Relaxed surfaces of Mg3Te2I2 (P-3m1)

Miller indices refer to the conventional cell with roughly a = 4.2 Å, c = 13.8 Å. A slab's termination, or an adsorbate's site, needn't be the most stable one. Unless it was free, the lattice is the bulk crystal's, which may come from another functional.

A (0001) slab (2 I, 3 Mg and 2 Te atoms), relaxed in r2SCAN:
7
Lattice="4.201 0 0 -2.1005 3.6381 0 0 0 24.5123" pbc="T T F"
I 0 2.425 7.16
Mg 0 0 8.813
Te 2.1 1.213 10.541
Mg 0 0 12.256
Te 0 2.425 13.971
Mg 0 0 15.7
I 2.1 1.213 17.352
